Relaxed structures: Fm-3m CaTe(100) on P63mc AlN(10-10)

3 cells of CaTe(100) on 4 of AlN(10-10), with [001] along [1-210]; the film is strained by +4.2% and −2.5% in the plane and −0.1% along its normal. The learned potential PET-MAD placed the film on the substrate, for up to three pairs of terminations. DFT then relaxed up to 6 Å on each side of the interface, with the rest of the substrate held and the rest of the film rigid, and the same atoms of each slab alone.

The interface (56 Al, 18 Ca, 56 N and 18 Te atoms), relaxed in r2SCAN+rVV10:
148
Lattice="-6.2031 0 0 -3.1016 -9.9436 0 0 0 50.4" pbc="T T F"
N -6.205 -6.856 7.5
N -3.103 -6.856 7.5
N -6.205 -1.884 7.5
N -3.103 -1.884 7.5
Al -6.206 -5.106 7.696
Al -3.104 -5.106 7.696
Al -6.206 -0.134 7.696
Al -3.104 -0.134 7.696
N -7.757 -9.339 8.329
N -4.655 -9.339 8.329
Al -7.755 -7.439 8.266
Al -4.653 -7.439 8.266
N -4.655 -4.367 8.329
N -1.553 -4.367 8.329
Al -4.653 -2.468 8.266
Al -1.552 -2.468 8.266
N -7.755 -6.879 10.139
N -4.654 -6.879 10.139
N -4.654 -1.907 10.139
N -1.552 -1.907 10.139
Al -7.755 -4.994 10.175
Al -4.654 -4.994 10.175
Al -4.654 -0.023 10.175
Al -1.552 -0.023 10.175
N -6.205 -9.357 11.026
N -3.103 -9.357 11.026
Al -6.204 -7.454 11.022
Al -3.103 -7.454 11.022
N -6.205 -4.386 11.026
N -3.103 -4.386 11.026
Al -6.204 -2.482 11.022
Al -3.103 -2.482 11.022
N -6.203 -6.878 12.82
N -3.102 -6.878 12.82
Al -6.203 -4.98 12.82
Al -3.102 -4.98 12.82
N -6.203 -1.906 12.82
N -3.102 -1.906 12.82
Al -6.203 -0.008 12.82
Al -3.102 -0.008 12.82
N -7.754 -9.364 13.716
N -4.652 -9.364 13.716
Al -7.754 -7.466 13.716
Al -4.652 -7.466 13.716
N -4.652 -4.392 13.716
N -1.551 -4.392 13.716
Al -4.652 -2.494 13.716
Al -1.551 -2.494 13.716
N -7.754 -6.878 15.506
N -4.652 -6.878 15.506
Al -7.754 -4.98 15.506
Al -4.652 -4.98 15.506
N -4.652 -1.906 15.506
N -1.551 -1.906 15.506
Al -4.652 -0.008 15.506
Al -1.551 -0.008 15.506
N -6.203 -9.364 16.401
N -3.102 -9.364 16.401
Al -6.203 -7.466 16.401
Al -3.102 -7.466 16.401
N -6.203 -4.392 16.401
N -3.102 -4.392 16.401
Al -6.203 -2.494 16.401
Al -3.102 -2.494 16.401
N -6.203 -6.878 18.192
N -3.102 -6.878 18.192
Al -6.203 -4.98 18.192
Al -3.102 -4.98 18.192
N -6.203 -1.906 18.192
N -3.102 -1.906 18.192
Al -6.203 -0.008 18.192
Al -3.102 -0.008 18.192
N -7.754 -9.364 19.088
N -4.652 -9.364 19.088
Al -7.754 -7.466 19.088
Al -4.652 -7.466 19.088
N -4.652 -4.392 19.088
N -1.551 -4.392 19.088
Al -4.652 -2.494 19.088
Al -1.551 -2.494 19.088
Al -7.754 -9.942 20.897
N -7.754 -6.88 20.9
N -4.653 -6.85 20.854
Al -4.652 -4.952 20.888
Al -1.551 -4.966 20.909
N -4.652 -1.902 20.9
N -1.551 -1.919 20.881
Al -1.551 -0.025 20.863
Al -6.166 -7.478 21.727
Al -3.139 -7.478 21.726
N -6.174 -9.367 21.751
N -3.13 -9.367 21.75
N -6.194 -4.386 21.797
N -3.111 -4.386 21.797
Al -6.209 -2.498 21.783
Al -3.095 -2.498 21.783
N -3.163 -6.837 23.548
N -6.142 -6.837 23.551
Al -6.157 -4.931 23.642
Al -3.148 -4.932 23.642
N -6.256 -1.903 23.604
N -3.048 -1.903 23.604
Al -3.058 0 23.598
Al -0.043 0 23.597
Al -7.755 -7.575 23.983
N -7.754 -9.299 24.193
Al -4.652 -7.546 24.42
Al -1.55 -2.686 24.446
Al -4.652 -2.415 24.376
N -4.652 -9.366 24.506
N -1.551 -4.532 24.458
N -4.652 -4.24 24.547
Ca -7.741 -5.838 26.674
Ca -4.644 -9.864 26.869
Te -4.639 -6.787 27.027
Te -4.644 -0.72 26.961
Ca -4.641 -3.73 27.128
Te -1.54 -2.953 27.239
Te -7.742 -6.719 29.98
Ca -4.641 -0.23 30.085
Ca -4.64 -6.827 30.248
Te -1.539 -0.09 30.2
Te -4.64 -3.557 30.258
Ca -1.539 -3.409 30.293
Ca -7.741 -6.775 33.356
Te -4.639 -6.775 33.356
Ca -4.639 -3.461 33.356
Te -1.537 -3.461 33.356
Te -4.639 -0.146 33.356
Ca -1.537 -0.146 33.356
Te -7.741 -6.775 36.534
Ca -4.639 -6.775 36.534
Te -4.639 -3.461 36.534
Ca -1.537 -3.461 36.534
Ca -4.639 -0.146 36.534
Te -1.537 -0.146 36.534
Ca -7.735 -6.769 39.734
Te -4.635 -6.773 39.679
Ca -4.634 -3.455 39.734
Te -1.533 -3.459 39.679
Te -4.635 -0.144 39.679
Ca -1.532 -0.14 39.734
Ca -4.634 -6.774 42.764
Ca -1.532 -3.459 42.764
Ca -4.634 -0.145 42.764
Te -7.736 -6.774 42.93
Te -4.634 -3.459 42.93
Te -1.532 -0.145 42.93

The strained slab of Fm-3m CaTe(100) alone (18 Ca and 18 Te atoms), relaxed in r2SCAN+rVV10:
36
Lattice="-6.2031 0 0 -3.1016 -9.9436 0 0 0 30.24" pbc="T T F"
Te -4.632 -6.775 7.135
Te -1.53 -3.462 7.138
Te -4.633 -0.146 7.137
Ca -7.733 -6.772 7.304
Ca -4.631 -3.461 7.305
Ca -1.53 -0.146 7.306
Ca -4.631 -6.775 10.329
Ca -1.531 -3.465 10.331
Ca -4.633 -0.147 10.329
Te -7.733 -6.775 10.386
Te -4.632 -3.46 10.386
Te -1.531 -0.145 10.385
Ca -7.736 -6.776 13.531
Te -4.634 -6.776 13.531
Ca -4.634 -3.462 13.531
Te -1.533 -3.462 13.531
Te -4.634 -0.147 13.531
Ca -1.533 -0.147 13.531
Te -7.736 -6.776 16.709
Ca -4.634 -6.776 16.709
Te -4.634 -3.462 16.709
Ca -1.533 -3.462 16.709
Ca -4.634 -0.147 16.709
Te -1.533 -0.147 16.709
Ca -7.731 -6.77 19.908
Te -4.63 -6.774 19.853
Ca -4.629 -3.456 19.908
Te -1.528 -3.46 19.853
Te -4.63 -0.145 19.853
Ca -1.528 -0.141 19.908
Ca -4.629 -6.775 22.938
Ca -1.527 -3.46 22.938
Ca -4.629 -0.146 22.938
Te -7.731 -6.775 23.105
Te -4.629 -3.46 23.105
Te -1.528 -0.146 23.105
